Relaxed structures: Fm-3m NbC(100) on C2/c LuNbO4(110)

6 cells of NbC(100) on 2 of LuNbO4(110), with [01-1] along [1-10]; the film is strained by +2.5% and −3.1% in the plane and +0.3% along its normal. The learned potential PET-MAD placed the film on the substrate, for up to three pairs of terminations. DFT then relaxed up to 6 Å on each side of the interface, with the rest of the substrate held and the rest of the film rigid, and the same atoms of each slab alone.

The interface (36 C, 16 Lu, 52 Nb and 64 O atoms), relaxed in r2SCAN+rVV10:
168
Lattice="-2.3364 5.9421 0 -7.7014 -5.9421 0 0 0 44.8" pbc="T T F"
O -6.179 -0.088 6.744
O -1.161 -0.088 6.744
Lu -7.576 -1.725 7.277
Lu -2.557 -1.725 7.277
O -6.718 -3.754 7.362
O -4.036 2.189 7.362
O -6.474 2.716 7.68
O -1.455 2.716 7.68
Nb -7.928 -5.079 8.009
Nb -5.246 0.863 8.009
O -8.918 -0.456 8.363
O -3.899 -0.456 8.363
O -6.52 -1.672 9.035
O -3.837 4.271 9.035
Nb -5.32 -3.134 9.166
Nb -2.637 2.808 9.166
O -6.373 0.99 9.605
O -1.354 0.99 9.605
O -6.509 -4.338 10.055
O -3.826 1.604 10.055
O -4.173 -2.398 10.433
Lu -7.922 -0.463 10.449
Lu -2.903 -0.463 10.449
O -1.491 3.544 10.433
Lu -8.068 -3.948 11.628
O -6.819 -2.035 11.644
Lu -5.386 1.994 11.628
O -4.136 3.907 11.644
O -9.453 -0.109 12.062
O -4.435 -0.109 12.062
O -6.944 0.505 12.357
O -1.925 0.505 12.357
Nb -5.581 -1.422 12.863
Nb -2.899 4.52 12.863
O -4.37 -2.797 13.165
O -1.688 3.146 13.165
O -6.966 -3.868 13.581
O -4.283 2.074 13.581
Nb -8.091 0.7 13.884
Nb -3.072 0.7 13.884
O -6.728 -1.228 14.389
O -1.71 -1.228 14.389
O -9.238 -0.614 14.685
O -4.219 -0.614 14.685
Lu -8.264 -2.716 15.099
O -6.88 1.321 15.146
O -1.861 1.321 15.146
Lu -5.581 3.226 15.099
O -7.139 -4.277 16.243
O -4.456 1.666 16.243
Lu -5.755 -0.239 16.29
Lu -0.736 -0.239 16.29
O -4.781 -2.341 16.704
O -2.098 3.601 16.704
O -7.29 -1.727 16.999
O -2.271 -1.727 16.999
Nb -5.928 -3.655 17.505
Nb -3.245 2.288 17.505
O -7.053 0.913 17.807
O -2.034 0.913 17.807
O -9.648 -0.159 18.223
O -4.629 -0.159 18.223
Nb -8.437 -1.533 18.525
Nb -3.418 -1.533 18.525
O -7.074 -3.46 19.031
O -4.392 2.482 19.031
O -4.566 -2.847 19.314
O -1.877 3.084 19.326
Lu -5.944 1.014 19.706
O -7.22 -0.91 19.774
O -2.226 -0.911 19.807
Lu -0.91 0.986 19.767
Lu -6.125 -2.518 20.891
O -4.866 -0.544 20.876
O -2.105 5.32 20.856
Lu -3.356 3.477 20.979
O -7.457 1.364 21.285
O -2.45 1.415 21.374
O -7.624 -3.977 21.634
O -4.926 2.02 21.689
Nb -8.586 0.047 22.11
Nb -3.652 0.136 22.078
O -7.477 -1.46 22.413
O -2.348 -1.176 22.422
O -4.972 -2.424 22.799
O -2.291 3.473 23.126
Nb -6.094 2.125 23.214
Nb -8.531 -3.708 23.351
O -7.488 -5.688 23.487
O -4.608 0.331 23.701
O -7.179 0.707 23.815
Lu -6.131 -1.228 24.115
Lu -3.669 4.862 24.228
O -7.191 -3.13 24.501
O -1.85 1.075 24.479
O -5.323 3.144 24.558
C -5.628 -1.587 26.538
C -7.378 -5.605 26.671
Nb -6.583 -3.563 26.742
C -2.611 -0.659 26.671
C -6.752 1.348 26.73
Nb -3.46 -2.659 26.752
C -8.593 -2.597 26.774
Nb -1.776 1.332 26.766
C -3.784 2.324 26.758
Nb -7.724 -0.571 26.925
Nb -4.67 0.346 26.868
Nb -2.856 4.29 27.009
C -6.487 -3.596 28.93
C -3.513 -2.622 28.939
C -4.726 0.349 28.939
Nb -7.43 -5.519 29.032
Nb -8.482 -2.673 29.029
Nb -5.565 -1.661 28.966
C -7.665 -0.624 28.97
Nb -2.646 -0.643 28.992
C -1.767 1.345 28.958
Nb -6.83 1.411 28.984
Nb -3.801 2.31 29.041
C -2.895 4.312 29.02
C -7.384 -5.589 31.242
Nb -6.489 -3.609 31.192
C -8.56 -2.61 31.248
Nb -3.561 -2.608 31.176
C -5.604 -1.617 31.215
Nb -7.658 -0.631 31.176
C -2.64 -0.639 31.241
Nb -4.689 0.357 31.168
C -6.759 1.343 31.234
Nb -1.738 1.342 31.201
Nb -2.929 4.317 31.208
C -3.812 2.337 31.255
Nb -7.387 -5.587 33.455
C -6.493 -3.606 33.455
Nb -8.555 -2.615 33.455
C -3.536 -2.615 33.455
Nb -5.599 -1.625 33.455
C -7.661 -0.635 33.455
Nb -2.642 -0.635 33.455
C -4.705 0.356 33.455
Nb -6.767 1.346 33.455
C -1.748 1.346 33.455
Nb -3.811 2.336 33.455
C -2.916 4.317 33.455
C -7.387 -5.587 35.711
Nb -6.493 -3.604 35.653
C -8.555 -2.616 35.711
Nb -3.537 -2.614 35.653
C -5.598 -1.625 35.711
Nb -7.661 -0.633 35.653
C -2.642 -0.635 35.711
Nb -4.705 0.357 35.653
C -6.767 1.346 35.711
Nb -1.748 1.347 35.653
C -3.81 2.336 35.711
Nb -2.917 4.318 35.653
Nb -7.384 -5.583 37.778
Nb -8.553 -2.612 37.778
Nb -5.596 -1.621 37.778
Nb -2.64 -0.631 37.778
Nb -6.764 1.35 37.778
Nb -3.808 2.34 37.778
C -6.489 -3.604 38
C -3.533 -2.614 38
C -7.657 -0.633 38
C -4.701 0.357 38
C -1.744 1.348 38
C -2.913 4.319 38

The slab of C2/c LuNbO4(110) alone (16 Lu, 16 Nb and 64 O atoms), relaxed in r2SCAN+rVV10:
96
Lattice="-2.3364 5.9421 0 -7.7014 -5.9421 0 0 0 32" pbc="T T F"
O -6.179 -0.088 7.05
O -1.161 -0.088 7.05
Lu -7.576 -1.725 7.584
Lu -2.557 -1.725 7.584
O -6.718 -3.754 7.668
O -4.036 2.189 7.668
O -6.474 2.716 7.986
O -1.455 2.716 7.986
Nb -7.928 -5.079 8.316
Nb -5.246 0.863 8.316
O -8.918 -0.456 8.669
O -3.899 -0.456 8.669
O -6.52 -1.672 9.341
O -3.837 4.271 9.341
Nb -5.32 -3.134 9.473
Nb -2.637 2.808 9.473
O -6.373 0.99 9.911
O -1.354 0.99 9.911
O -6.509 -4.338 10.361
O -3.826 1.604 10.361
O -4.173 -2.398 10.739
O -1.491 3.544 10.739
Lu -7.922 -0.463 10.755
Lu -2.903 -0.463 10.755
Lu -8.068 -3.948 11.934
Lu -5.386 1.994 11.934
O -6.819 -2.035 11.95
O -4.136 3.907 11.95
O -9.453 -0.109 12.368
O -4.435 -0.109 12.368
O -6.944 0.505 12.664
O -1.925 0.505 12.664
Nb -5.581 -1.422 13.169
Nb -2.899 4.52 13.169
O -4.37 -2.797 13.472
O -1.688 3.146 13.472
O -6.966 -3.868 13.888
O -4.283 2.074 13.888
Nb -8.091 0.7 14.19
Nb -3.072 0.7 14.19
O -6.728 -1.228 14.695
O -1.71 -1.228 14.695
O -9.238 -0.614 14.991
O -4.219 -0.614 14.991
Lu -8.264 -2.716 15.405
Lu -5.581 3.226 15.405
O -6.88 1.321 15.452
O -1.861 1.321 15.452
O -7.139 -4.277 16.549
O -4.456 1.666 16.549
Lu -5.755 -0.239 16.596
Lu -0.736 -0.239 16.596
O -4.781 -2.341 17.01
O -2.098 3.601 17.01
O -7.29 -1.727 17.305
O -2.271 -1.727 17.305
Nb -5.928 -3.655 17.811
Nb -3.245 2.288 17.811
O -7.053 0.913 18.113
O -2.034 0.913 18.113
O -9.648 -0.159 18.529
O -4.629 -0.159 18.529
Nb -8.437 -1.533 18.831
Nb -3.418 -1.533 18.831
O -7.074 -3.46 19.337
O -4.392 2.482 19.337
O -4.559 -2.85 19.636
O -1.877 3.092 19.636
O -7.195 -0.912 20.046
O -2.176 -0.912 20.046
Lu -5.943 0.991 20.046
Lu -0.924 0.991 20.046
Lu -6.095 -2.484 21.219
O -4.827 -0.569 21.225
Lu -3.413 3.458 21.219
O -2.145 5.373 21.225
O -7.486 1.398 21.621
O -2.467 1.398 21.621
O -7.63 -3.948 22.031
O -4.947 1.995 22.031
Nb -8.689 0.178 22.48
Nb -3.67 0.178 22.48
O -7.486 -1.294 22.618
O -2.467 -1.294 22.618
O -5.11 -2.489 23.296
O -2.428 3.453 23.296
Nb -6.093 2.125 23.609
Nb -1.074 2.125 23.609
O -7.548 -5.676 23.958
O -4.866 0.266 23.958
O -7.299 0.785 24.27
O -2.28 0.785 24.27
Lu -6.441 -1.221 24.363
Lu -3.759 4.721 24.363
O -7.828 -2.878 24.869
O -5.146 3.065 24.869

The strained slab of Fm-3m NbC(100) alone (36 C and 36 Nb atoms), relaxed in r2SCAN+rVV10:
72
Lattice="-2.3364 5.9421 0 -7.7014 -5.9421 0 0 0 25.6" pbc="T T F"
C -7.399 -5.599 7.163
C -8.568 -2.628 7.163
C -5.611 -1.637 7.163
C -2.655 -0.647 7.163
C -6.779 1.334 7.163
C -3.823 2.324 7.163
Nb -6.505 -3.618 7.349
Nb -3.549 -2.628 7.349
Nb -7.673 -0.647 7.349
Nb -4.717 0.343 7.349
Nb -1.76 1.334 7.349
Nb -2.929 4.305 7.349
C -6.505 -3.618 9.422
C -3.549 -2.628 9.422
C -7.673 -0.647 9.422
C -4.717 0.343 9.422
C -1.76 1.334 9.422
C -2.929 4.305 9.422
Nb -7.399 -5.599 9.496
Nb -8.568 -2.628 9.496
Nb -5.611 -1.637 9.496
Nb -2.655 -0.647 9.496
Nb -6.779 1.334 9.496
Nb -3.823 2.324 9.496
C -7.4 -5.599 11.715
Nb -6.506 -3.618 11.662
C -8.568 -2.628 11.715
Nb -3.549 -2.628 11.662
C -5.612 -1.637 11.715
Nb -7.674 -0.647 11.662
C -2.655 -0.647 11.715
Nb -4.717 0.343 11.662
C -6.78 1.334 11.715
Nb -1.761 1.334 11.662
C -3.823 2.324 11.715
Nb -2.929 4.305 11.662
Nb -7.4 -5.599 13.927
C -6.505 -3.618 13.927
Nb -8.568 -2.628 13.927
C -3.549 -2.628 13.927
Nb -5.611 -1.637 13.927
C -7.674 -0.647 13.927
Nb -2.655 -0.647 13.927
C -4.717 0.343 13.927
Nb -6.779 1.334 13.927
C -1.761 1.334 13.927
Nb -3.823 2.324 13.927
C -2.929 4.305 13.927
Nb -6.506 -3.617 16.125
Nb -3.549 -2.626 16.125
Nb -7.674 -0.646 16.125
Nb -4.717 0.345 16.125
Nb -1.761 1.335 16.125
Nb -2.929 4.306 16.125
C -7.399 -5.599 16.183
C -8.567 -2.628 16.183
C -5.611 -1.637 16.183
C -2.654 -0.647 16.183
C -6.779 1.334 16.183
C -3.823 2.324 16.183
Nb -7.397 -5.595 18.25
Nb -8.565 -2.624 18.25
Nb -5.609 -1.634 18.25
Nb -2.652 -0.643 18.25
Nb -6.777 1.338 18.25
Nb -3.82 2.328 18.25
C -6.502 -3.616 18.473
C -3.545 -2.626 18.473
C -7.67 -0.645 18.473
C -4.713 0.345 18.473
C -1.757 1.335 18.473
C -2.925 4.306 18.473
